Relaxed surfaces of In2TiO3 (Pnma)

Miller indices refer to the conventional cell with roughly a = 12.4 Å, b = 3.7 Å, c = 9.6 Å. A slab's termination, or an adsorbate's site, needn't be the most stable one. Unless it was free, the lattice is the bulk crystal's, which may come from another functional.

A (101) slab (16 In, 24 O and 8 Ti atoms), relaxed in r2SCAN:
48
Lattice="3.6591 0 0 0 15.5033 0 0 0 29.3534" pbc="T T F"
In 0.915 10.962 7.351
In 0.915 6.747 7.668
O 2.744 12.204 8.059
In 2.744 0.838 8.906
O 2.744 5.853 8.878
Ti 2.744 12.575 9.805
O 0.915 12.004 10.095
O 2.744 14.348 10.143
In 2.744 8.797 10.218
O 0.915 1.211 10.536
Ti 2.744 5.341 10.571
O 2.744 3.293 10.782
O 0.915 4.942 11.019
Ti 0.915 2.887 11.287
O 2.744 6.974 11.483
O 0.915 9.41 11.678
O 2.744 11.699 11.71
In 0.915 14.82 11.72
Ti 0.915 11.177 11.978
In 0.915 7.186 13.05
O 0.915 2.723 13.058
O 0.915 11.521 13.796
In 2.744 4.135 13.977
In 2.744 13.059 14.432
In 0.915 1.033 14.922
In 0.915 9.957 15.376
O 2.744 2.571 15.557
In 2.744 6.906 16.304
O 2.744 11.369 16.296
Ti 2.744 2.915 17.376
O 0.915 2.393 17.643
In 2.744 14.776 17.633
O 2.744 4.682 17.675
O 0.915 7.118 17.871
Ti 2.744 11.205 18.067
O 2.744 9.15 18.334
O 0.915 10.799 18.572
Ti 0.915 8.751 18.782
O 2.744 12.881 18.818
In 0.915 5.295 19.135
O 0.915 15.247 19.21
O 2.744 2.088 19.258
Ti 0.915 1.517 19.549
In 0.915 13.254 20.448
O 0.915 8.239 20.476
O 0.915 1.888 21.294
In 2.744 7.345 21.685
In 2.744 3.13 22.002

A (011) slab (32 In, 48 O and 16 Ti atoms), relaxed in r2SCAN:
96
Lattice="10.2545 0 0 0 12.1896 0 0 0 27.533" pbc="T T F"
In 1.701 1.619 6.679
In 6.828 4.476 6.679
O 9.841 1.971 7.304
O 4.714 4.124 7.304
O 6.914 2.35 7.554
O 1.787 3.745 7.554
O 2.683 6.604 7.629
O 7.81 11.68 7.629
Ti 8.294 1.229 7.888
Ti 3.167 4.865 7.888
In 4.869 2.058 8.324
In 9.996 4.037 8.324
In 5.87 7.732 8.5
In 0.742 10.553 8.5
O 1.065 8.457 9.169
O 6.193 9.828 9.169
Ti 2.414 7.279 9.353
Ti 7.541 11.006 9.353
O 8.416 0.913 9.69
O 3.288 5.182 9.69
O 3.882 8.217 9.834
O 9.01 10.068 9.834
In 9.24 7.711 9.861
In 4.113 10.573 9.861
In 1.091 1.198 10.935
In 6.219 4.897 10.935
O 1.678 6.553 11.01
O 6.805 11.731 11.01
O 6.606 2.621 11.314
O 1.479 3.474 11.314
Ti 7.752 1.284 11.462
Ti 2.624 4.811 11.462
In 4.461 1.919 12.01
In 9.588 4.176 12.01
O 9.377 1.946 12.086
O 4.25 4.149 12.086
In 4.535 7.86 12.138
O 9.884 8.182 12.112
O 4.756 10.103 12.112
In 9.662 10.424 12.138
Ti 1.14 7.277 12.719
Ti 6.267 11.008 12.719
O 7.269 0.573 13.206
O 2.142 5.522 13.206
In 7.896 7.347 13.219
O 2.361 8.485 13.168
O 7.488 9.799 13.168
In 2.769 10.937 13.219
In 9.906 1.253 14.314
In 4.779 4.842 14.314
O 0.279 6.668 14.327
O 5.406 11.617 14.327
O 5.186 2.39 14.365
O 0.059 3.704 14.365
Ti 6.407 1.182 14.814
Ti 1.28 4.913 14.814
In 3.013 1.765 15.395
O 7.918 2.087 15.421
O 2.791 4.008 15.421
In 8.14 4.33 15.395
O 8.425 8.041 15.447
O 3.298 10.243 15.447
In 3.087 8.014 15.523
In 8.214 10.271 15.523
Ti 10.05 7.379 16.071
Ti 4.923 10.906 16.071
O 0.941 8.715 16.219
O 6.069 9.569 16.219
O 5.87 0.458 16.523
O 0.743 5.637 16.523
In 6.456 7.293 16.598
In 1.329 10.992 16.598
In 8.562 1.616 17.672
O 3.665 2.122 17.699
O 8.793 3.973 17.699
In 3.435 4.478 17.672
O 9.387 7.008 17.843
O 4.259 11.277 17.843
Ti 5.134 1.184 18.18
Ti 0.006 4.911 18.18
O 6.482 2.362 18.364
O 1.355 3.733 18.364
In 1.678 1.637 19.033
In 6.805 4.458 19.033
In 2.679 8.153 19.209
In 7.806 10.132 19.209
Ti 9.508 7.324 19.645
Ti 4.381 10.96 19.645
O 4.865 0.509 19.904
O 9.992 5.585 19.904
O 0.634 8.445 19.979
O 5.761 9.84 19.979
O 7.961 8.065 20.229
O 2.834 10.219 20.229
In 5.847 7.714 20.854
In 0.72 10.57 20.854

A (011) slab (48 In, 72 O and 24 Ti atoms), relaxed in r2SCAN:
144
Lattice="10.2545 0 0 0 12.1896 0 0 0 34.3694" pbc="T T F"
In 1.658 1.648 6.644
In 6.785 4.447 6.644
O 9.799 1.975 7.286
O 4.672 4.12 7.286
O 6.864 2.321 7.526
O 1.737 3.774 7.526
O 2.67 6.627 7.609
O 7.798 11.658 7.609
Ti 8.256 1.214 7.86
Ti 3.129 4.881 7.86
In 4.818 2.051 8.305
In 9.946 4.043 8.305
In 5.84 7.74 8.488
In 0.713 10.545 8.488
O 1.041 8.456 9.161
O 6.168 9.828 9.161
Ti 2.4 7.289 9.343
Ti 7.527 10.995 9.343
O 8.377 0.896 9.661
O 3.25 5.199 9.661
O 3.866 8.229 9.831
O 8.993 10.056 9.831
In 9.226 7.69 9.882
In 4.099 10.595 9.882
In 1.081 1.221 10.912
In 6.208 4.874 10.912
O 1.671 6.578 11.007
O 6.798 11.706 11.007
O 6.575 2.606 11.283
O 1.448 3.488 11.283
Ti 7.73 1.275 11.436
Ti 2.603 4.82 11.436
In 4.443 1.916 12.006
O 9.353 1.947 12.046
O 4.226 4.148 12.046
In 9.57 4.179 12.006
In 4.535 7.876 12.123
O 9.87 8.167 12.139
O 4.743 10.118 12.139
In 9.662 10.408 12.123
Ti 1.138 7.286 12.732
Ti 6.266 10.999 12.732
O 7.251 0.565 13.176
O 2.124 5.53 13.176
O 2.353 8.504 13.176
O 7.48 9.781 13.176
In 7.877 7.349 13.331
In 2.75 10.936 13.331
In 9.954 1.256 14.28
O 5.208 2.39 14.316
O 0.081 3.705 14.316
In 4.826 4.839 14.28
O 0.333 6.702 14.394
O 5.46 11.582 14.394
Ti 6.437 1.195 14.794
Ti 1.309 4.9 14.794
O 7.957 2.074 15.383
O 2.83 4.02 15.383
In 3.085 1.807 15.46
In 8.212 4.288 15.46
In 3.152 7.931 15.495
In 8.279 10.354 15.495
O 8.505 8.135 15.571
O 3.378 10.149 15.571
Ti 10.047 7.287 16.152
Ti 4.92 10.997 16.152
O 5.896 0.59 16.535
O 0.768 5.505 16.535
O 0.997 8.509 16.605
O 6.124 9.775 16.605
In 6.513 7.342 16.756
In 1.386 10.942 16.756
In 8.677 1.247 17.613
In 3.55 4.847 17.613
O 3.94 2.415 17.764
O 9.067 3.68 17.764
O 9.295 6.685 17.834
O 4.168 11.599 17.834
Ti 5.143 1.192 18.217
Ti 0.016 4.903 18.217
O 6.685 2.04 18.798
O 1.558 4.054 18.798
In 1.784 1.836 18.874
In 6.911 4.259 18.874
In 1.852 7.902 18.91
In 6.979 10.383 18.91
O 7.233 8.169 18.987
O 2.106 10.115 18.987
Ti 8.754 7.29 19.576
Ti 3.627 10.995 19.576
O 4.603 0.607 19.975
O 9.731 5.488 19.975
In 5.237 7.351 20.09
O 9.983 8.485 20.053
O 4.856 9.8 20.053
In 0.11 10.934 20.09
In 7.313 1.254 21.038
In 2.186 4.841 21.038
O 2.584 2.409 21.194
O 7.711 3.686 21.194
O 7.939 6.659 21.193
O 2.812 11.625 21.193
Ti 3.798 1.191 21.638
Ti 8.925 4.904 21.638
In 0.402 1.781 22.247
O 5.321 2.072 22.231
O 0.193 4.023 22.231
In 5.529 4.313 22.247
O 5.838 8.041 22.324
O 0.71 10.243 22.324
In 0.493 8.011 22.364
In 5.621 10.274 22.364
Ti 7.461 7.37 22.933
Ti 2.334 10.914 22.933
O 8.615 8.701 23.086
O 3.488 9.583 23.086
O 3.265 0.483 23.362
O 8.393 5.612 23.362
In 3.856 7.315 23.457
In 8.983 10.969 23.457
In 5.965 1.595 24.487
O 1.071 2.134 24.539
O 6.198 3.961 24.539
In 0.838 4.5 24.487
O 6.814 6.991 24.708
O 1.686 11.293 24.708
Ti 2.537 1.194 25.027
Ti 7.664 4.9 25.027
O 3.895 2.362 25.208
O 9.023 3.733 25.208
In 9.351 1.645 25.882
In 4.224 4.45 25.882
In 0.118 8.146 26.064
In 5.245 10.138 26.064
Ti 6.935 7.308 26.509
Ti 1.808 10.976 26.509
O 2.266 0.532 26.76
O 7.393 5.563 26.76
O 8.326 8.416 26.843
O 3.199 9.868 26.843
O 5.392 8.069 27.084
O 0.265 10.215 27.084
In 3.279 7.743 27.726
In 8.406 10.541 27.726

A (001) slab (32 In, 48 O and 16 Ti atoms), relaxed in r2SCAN:
96
Lattice="7.3182 0 0 0 12.1896 0 0 0 36.2125" pbc="T T F"
In 0.839 1.684 7.703
In 4.56 3.448 8.284
O 2.806 2.095 8.934
O 6.32 2.211 9.04
In 2.779 9.557 8.97
In 6.379 7.976 9.798
O 0.87 0.55 10.228
O 0.73 9.495 10.256
O 4.777 9.556 10.286
Ti 2.735 1.139 10.435
O 4.594 0.625 10.528
Ti 6.405 1.238 10.554
O 2.74 11.308 10.945
Ti 0.875 10.913 11.297
Ti 4.624 10.959 11.363
O 6.43 11.58 11.576
O 2.664 2.261 11.847
O 6.467 2.367 11.945
In 2.737 4.636 11.967
In 6.411 4.712 12.045
O 1.048 10.239 13.005
In 0.938 8.001 13.137
O 4.458 10.273 13.059
In 4.573 8.024 13.156
In 0.937 1.805 13.436
In 4.548 1.784 13.415
O 0.96 4.045 13.523
O 4.539 4.027 13.513
In 6.444 11.05 14.439
In 2.725 10.928 14.549
O 2.752 8.498 14.757
O 6.409 8.522 14.752
O 2.751 5.5 15.049
O 6.408 5.494 15.005
Ti 4.576 4.884 15.144
Ti 0.924 4.892 15.157
Ti 6.408 7.299 16.045
Ti 2.752 7.286 16.065
O 0.916 6.698 16.17
O 4.585 6.694 16.164
O 0.926 3.668 16.448
O 4.574 3.66 16.433
In 0.928 1.188 16.948
In 4.576 1.193 16.961
O 2.76 8.134 17.708
O 6.401 8.131 17.703
In 2.756 4.234 18.037
In 6.405 4.25 18.031
In 2.755 10.346 18.06
In 6.405 10.331 18.054
O 2.76 2.033 18.386
O 6.401 2.038 18.383
In 0.914 7.285 19.142
In 4.585 7.289 19.129
O 0.917 9.762 19.643
O 4.587 9.755 19.658
O 0.926 0.602 19.92
O 4.576 0.598 19.926
Ti 2.752 1.203 20.045
Ti 6.409 1.19 20.026
Ti 0.919 10.986 20.935
Ti 4.585 10.979 20.947
O 6.41 11.594 21.042
O 2.752 11.588 21.085
O 2.751 2.426 21.337
O 6.409 2.402 21.333
In 6.435 4.832 21.541
In 2.716 4.955 21.649
O 0.883 10.138 22.568
O 4.622 10.12 22.578
In 0.905 7.899 22.656
In 4.613 7.878 22.677
In 4.587 1.929 22.934
In 0.906 1.906 22.952
O 4.702 4.178 23.03
O 0.795 4.143 23.084
In 2.75 10.806 24.047
O 2.694 8.461 24.148
In 6.423 10.731 24.124
O 6.496 8.356 24.245
O 2.73 5.485 24.515
Ti 4.537 4.864 24.726
Ti 0.967 4.818 24.792
O 6.421 5.214 25.141
Ti 2.755 7.332 25.538
O 4.566 6.719 25.564
Ti 6.425 7.233 25.656
O 1.111 3.4 25.833
O 4.385 3.461 25.803
O 0.972 6.644 25.864
In 2.782 1.882 26.293
In 6.381 3.46 27.119
O 2.84 8.302 27.053
O 6.354 8.187 27.158
In 4.6 9.54 27.808
In 1.002 7.771 28.388

A (001) slab (48 In, 72 O and 24 Ti atoms), relaxed in r2SCAN:
144
Lattice="7.3182 0 0 0 12.1896 0 0 0 45.7919" pbc="T T F"
In 0.833 1.714 7.758
In 4.556 3.476 8.332
O 2.802 2.126 8.987
In 2.775 9.576 9.021
O 6.315 2.243 9.096
In 6.373 8.003 9.861
O 0.866 0.582 10.281
O 0.727 9.524 10.31
O 4.769 9.586 10.337
Ti 2.73 1.171 10.489
O 4.589 0.659 10.584
Ti 6.4 1.269 10.608
O 2.735 11.341 11.001
Ti 0.871 10.943 11.35
Ti 4.618 10.988 11.415
O 6.425 11.607 11.625
O 2.659 2.295 11.9
O 6.462 2.395 12.003
In 2.735 4.668 12.036
In 6.404 4.741 12.115
O 1.045 10.267 13.058
O 4.451 10.3 13.111
In 0.932 8.033 13.201
In 4.567 8.054 13.22
In 0.935 1.833 13.487
In 4.541 1.808 13.466
O 4.532 4.049 13.585
O 0.956 4.074 13.586
In 6.44 11.088 14.488
In 2.721 10.963 14.596
O 2.748 8.525 14.825
O 6.403 8.555 14.81
O 2.746 5.522 15.125
O 6.402 5.527 15.063
Ti 0.915 4.922 15.22
Ti 4.574 4.914 15.213
Ti 2.747 7.313 16.133
Ti 6.403 7.333 16.105
O 0.909 6.726 16.229
O 4.581 6.724 16.23
O 0.904 3.7 16.514
O 4.585 3.697 16.51
In 0.91 1.211 16.96
In 4.582 1.218 16.971
O 2.746 8.156 17.778
O 6.403 8.16 17.761
In 2.745 4.251 18.102
In 6.403 4.261 18.108
In 2.749 10.368 18.107
In 6.398 10.359 18.099
O 2.753 2.035 18.374
O 6.395 2.048 18.392
In 0.905 7.335 19.224
In 4.584 7.33 19.225
O 0.897 9.776 19.699
O 4.592 9.77 19.712
O 0.913 0.606 19.924
O 4.576 0.604 19.931
Ti 2.745 1.199 20.03
Ti 6.404 1.209 20.041
Ti 0.911 11.007 20.982
Ti 4.578 11.008 20.987
O 2.744 11.605 21.084
O 6.405 11.618 21.101
O 2.743 2.43 21.313
O 6.405 2.437 21.328
In 2.741 4.881 21.708
In 6.407 4.877 21.707
O 0.914 10.178 22.634
O 4.575 10.184 22.643
In 0.918 1.868 22.923
In 4.57 1.872 22.921
In 0.911 7.963 22.869
In 4.578 7.967 22.87
O 4.573 4.089 23.149
O 0.916 4.082 23.158
In 2.741 10.972 24.085
In 6.407 10.976 24.084
O 2.743 8.531 24.464
O 6.405 8.525 24.479
O 2.743 5.523 24.69
O 6.404 5.509 24.708
Ti 0.918 4.912 24.81
Ti 4.57 4.913 24.805
Ti 2.744 7.303 25.75
Ti 6.403 7.293 25.762
O 0.917 6.699 25.868
O 4.572 6.697 25.861
O 0.933 3.68 26.093
O 4.555 3.674 26.08
In 0.924 1.239 26.568
In 4.564 1.234 26.567
O 2.753 8.141 27.4
O 6.395 8.128 27.418
In 2.75 4.262 27.693
In 6.399 4.272 27.685
In 6.402 10.344 27.69
In 2.745 10.354 27.683
O 2.745 2.063 28.031
O 6.402 2.06 28.015
In 0.92 7.305 28.831
In 4.566 7.312 28.82
O 0.926 9.793 29.277
O 4.562 9.79 29.281
O 0.921 0.629 29.563
O 4.567 0.627 29.562
Ti 2.745 1.236 29.687
Ti 6.401 1.216 29.659
Ti 0.915 11.015 30.571
Ti 4.574 11.007 30.579
O 2.746 11.62 30.729
O 6.402 11.614 30.666
O 6.4 2.428 30.967
O 2.745 2.458 30.982
In 6.426 4.865 31.196
In 2.708 4.992 31.304
O 4.616 10.142 32.207
O 0.873 10.166 32.205
In 0.895 7.925 32.305
In 4.607 7.901 32.326
In 0.897 1.936 32.591
In 4.58 1.956 32.573
O 0.784 4.17 32.734
O 4.698 4.203 32.682
In 2.744 10.834 33.676
O 2.686 8.488 33.789
In 6.413 10.76 33.756
O 6.489 8.388 33.892
O 2.723 5.51 34.167
Ti 0.958 4.846 34.443
Ti 4.53 4.891 34.378
O 6.413 5.243 34.794
O 4.559 6.752 35.207
Ti 2.748 7.362 35.183
Ti 6.418 7.264 35.303
O 1.103 3.427 35.482
O 4.378 3.489 35.455
O 0.964 6.675 35.511
In 2.774 1.905 35.932
O 2.833 8.335 36.696
In 6.372 3.48 36.77
O 6.345 8.218 36.805
In 4.591 9.567 37.463
In 0.996 7.806 38.033

A (111) slab (32 In, 48 O and 16 Ti atoms), relaxed in r2SCAN with the first 42 atoms held:
96
Lattice="10.2545 0 0 1.3057 12.6598 0 0 0 26.9389" pbc="T T F"
O 9.801 5.482 10.815
O 2.081 2.705 11.042
Ti 1.091 4.524 11.159
In 9.565 7.638 11.326
O 4.674 7.457 11.369
O 6.564 12.072 11.379
Ti 7.762 10.762 11.487
O 0.131 0.612 11.715
In 7.802 4.386 11.748
In 4.873 1.814 11.899
O 2.29 5.587 11.933
Ti 6.219 8.097 12.161
O 7.417 6.787 12.269
In 4.416 11.221 12.322
O 9.306 11.402 12.279
Ti 1.329 1.675 12.488
O 10.594 3.494 12.606
In 2.674 7.909 12.736
O 2.873 0.717 12.833
In 8.238 0.849 12.963
O 7.208 9.711 13.006
O 5.467 8.225 13.933
In 3.132 4.427 13.975
O 8.496 4.559 14.106
In 10 10.027 14.203
O 0.775 1.783 14.333
Ti 10.04 3.601 14.45
In 8.259 6.715 14.617
O 3.369 6.535 14.66
O 5.258 11.15 14.67
Ti 6.456 9.839 14.778
In 6.496 3.463 15.04
O 10.385 12.349 15.006
In 3.568 0.891 15.191
O 0.984 4.664 15.224
Ti 4.913 7.174 15.452
O 6.111 5.864 15.56
In 3.11 10.298 15.613
O 8.001 10.479 15.57
Ti 10.278 0.752 15.78
O 9.288 2.571 15.897
O 2.873 12.454 16.124
In 5.748 6.27 7.079
O 0.994 6.191 7.345
In 2.334 12.103 7.312
O 8.172 10.094 7.377
O 3.059 3.558 7.542
In 10.905 8.406 7.499
Ti 2.432 5.246 7.925
Ti 8.806 11.616 8.206
O 10.493 12.323 8.206
O 6.27 0.253 8.269
O 6.17 8.082 8.264
In 6.002 2.536 8.426
In 9.196 5.432 8.385
O 3.778 6.298 8.527
O 1.31 1.36 8.592
Ti 7.657 8.968 8.798
O 9.009 7.76 8.916
In 5.55 12.141 9.041
Ti 2.519 2.567 9.093
O 1.602 4.412 9.34
In 4.117 8.626 9.259
In 9.459 1.626 9.421
O 4.105 1.694 9.464
O 8.648 10.678 9.778
O 6.908 9.126 10.635
In 4.492 5.316 10.703
In 11.289 10.924 11.018
In 1.386 7.012 15.921
In 8.183 12.621 16.236
O 5.767 8.811 16.303
O 4.027 7.258 17.161
O 7.265 3.582 17.475
In 1.91 3.65 17.517
O 9.767 0.865 17.599
In 8.558 9.31 17.679
Ti 8.85 2.71 17.846
In 7.125 5.795 17.898
O 3.666 10.176 18.023
Ti 5.018 8.968 18.141
O 10.059 3.916 18.347
O 8.897 11.638 18.412
In 5.367 2.74 18.513
In 3.479 12.504 18.554
O 5.099 5.023 18.67
O 2.182 5.613 18.733
Ti 3.869 6.32 18.733
O 6.505 9.854 18.675
Ti 8.937 0.03 19.014
O 8.31 1.718 19.397
In 1.77 9.53 19.44
In 10.341 5.833 19.627
O 4.503 7.842 19.562
O 1.427 11.745 19.594
In 6.927 11.666 19.86

A (210) slab (48 In, 72 O and 24 Ti atoms), relaxed in r2SCAN:
144
Lattice="9.5794 0 0 0 14.2177 0 0 0 33.8378" pbc="T T F"
In 2.157 5.434 6.868
In 2.633 12.543 6.868
O 5.167 1.755 7.906
O 9.202 8.864 7.906
In 8.414 4.158 8.022
In 5.955 11.267 8.022
O 3.732 4.619 8.234
O 1.058 11.728 8.234
Ti 4.846 3.306 8.793
O 8.384 6.217 8.802
O 1.627 6.698 8.75
Ti 9.524 10.415 8.793
O 5.985 13.326 8.802
O 3.162 13.807 8.75
Ti 4.735 0.382 9.118
Ti 0.055 7.491 9.118
O 6.419 4.055 9.402
O 7.95 11.164 9.402
O 4.003 2.369 10.118
In 6.467 6.408 10.05
O 0.787 9.478 10.118
In 7.902 13.517 10.05
In 3.177 5.874 10.159
In 1.613 12.983 10.159
In 1.266 3.109 10.568
In 3.524 10.218 10.568
O 5.113 0.33 11.025
O 9.257 7.439 11.025
In 7.531 3.155 11.24
In 6.838 10.264 11.24
O 7.5 5.354 11.89
O 6.869 12.462 11.89
Ti 4.278 1.904 11.979
O 0.742 4.816 12.021
Ti 0.512 9.013 11.979
O 4.048 11.925 12.021
Ti 9.14 6.056 12.408
Ti 5.229 13.165 12.408
O 2.589 2.568 12.45
O 5.569 2.989 12.509
O 2.201 9.677 12.45
O 8.8 10.098 12.509
O 4.227 0.502 13.31
O 0.562 7.611 13.31
In 2.463 4.553 13.584
In 2.326 11.662 13.584
In 1.205 1.064 13.693
In 3.585 8.173 13.693
In 5.999 5.16 13.858
In 8.37 12.269 13.858
In 7.258 1.507 14.05
In 7.112 8.616 14.05
O 8.922 5.706 14.308
O 5.447 12.815 14.308
O 0.798 3.147 14.928
O 3.992 10.256 14.928
O 7.461 3.458 15.097
O 6.908 10.567 15.097
Ti 4.316 0.101 15.194
Ti 0.474 7.21 15.194
Ti 9.088 4.223 15.525
Ti 5.281 11.331 15.525
O 2.651 0.833 15.571
O 2.139 7.942 15.571
O 5.57 1.161 15.862
O 8.799 8.27 15.862
O 0.638 5.741 16.425
O 4.152 12.85 16.425
In 2.412 2.735 16.718
In 2.377 9.844 16.718
In 3.57 6.293 16.785
In 1.219 13.401 16.785
In 6.009 3.308 17.053
In 7.167 6.866 17.12
In 8.36 10.417 17.053
In 7.202 13.975 17.12
O 8.942 3.86 17.413
O 5.427 10.969 17.413
O 0.78 1.331 17.976
O 4.01 8.44 17.976
O 7.441 1.659 18.267
Ti 0.491 5.378 18.313
O 6.928 8.768 18.267
Ti 4.299 12.487 18.313
Ti 9.106 2.391 18.644
Ti 5.264 9.5 18.644
O 2.118 6.143 18.741
O 2.671 13.252 18.741
O 8.782 6.454 18.909
O 5.588 13.563 18.909
O 0.657 3.895 19.53
O 4.132 11.004 19.53
In 2.468 0.985 19.787
In 2.322 8.094 19.787
In 3.58 4.441 19.98
In 1.21 11.55 19.98
In 5.994 1.429 20.145
In 8.375 8.537 20.145
In 7.116 5.048 20.254
In 7.253 12.157 20.254
O 9.017 1.99 20.528
O 5.352 9.099 20.528
O 4.011 6.612 21.329
O 0.779 13.721 21.329
Ti 0.439 3.545 21.43
O 6.991 7.033 21.388
Ti 4.35 10.654 21.43
O 7.378 14.142 21.388
O 8.838 4.785 21.816
O 5.532 11.894 21.816
Ti 9.068 0.588 21.859
O 2.08 4.248 21.948
Ti 5.301 7.697 21.859
O 2.71 11.356 21.948
In 2.048 6.446 22.598
In 2.742 13.555 22.598
O 0.323 2.162 22.813
O 4.467 9.271 22.813
In 8.313 6.492 23.27
In 6.056 13.601 23.27
O 8.792 0.124 23.72
In 6.403 3.727 23.679
O 5.577 7.232 23.72
In 7.966 10.836 23.679
In 3.112 3.193 23.787
In 1.677 10.302 23.787
O 3.16 5.546 24.436
O 1.629 12.655 24.436
Ti 9.524 2.11 24.72
Ti 4.845 9.219 24.72
O 1.195 3.384 25.036
Ti 4.734 6.295 25.045
O 3.594 10.493 25.036
Ti 0.056 13.404 25.045
O 7.952 2.903 25.088
O 6.417 10.012 25.088
O 5.847 4.982 25.604
O 8.522 12.091 25.604
In 1.165 5.443 25.816
In 3.624 12.552 25.816
O 0.377 0.738 25.932
O 4.413 7.846 25.932
In 7.422 4.167 26.97
In 6.947 11.276 26.97
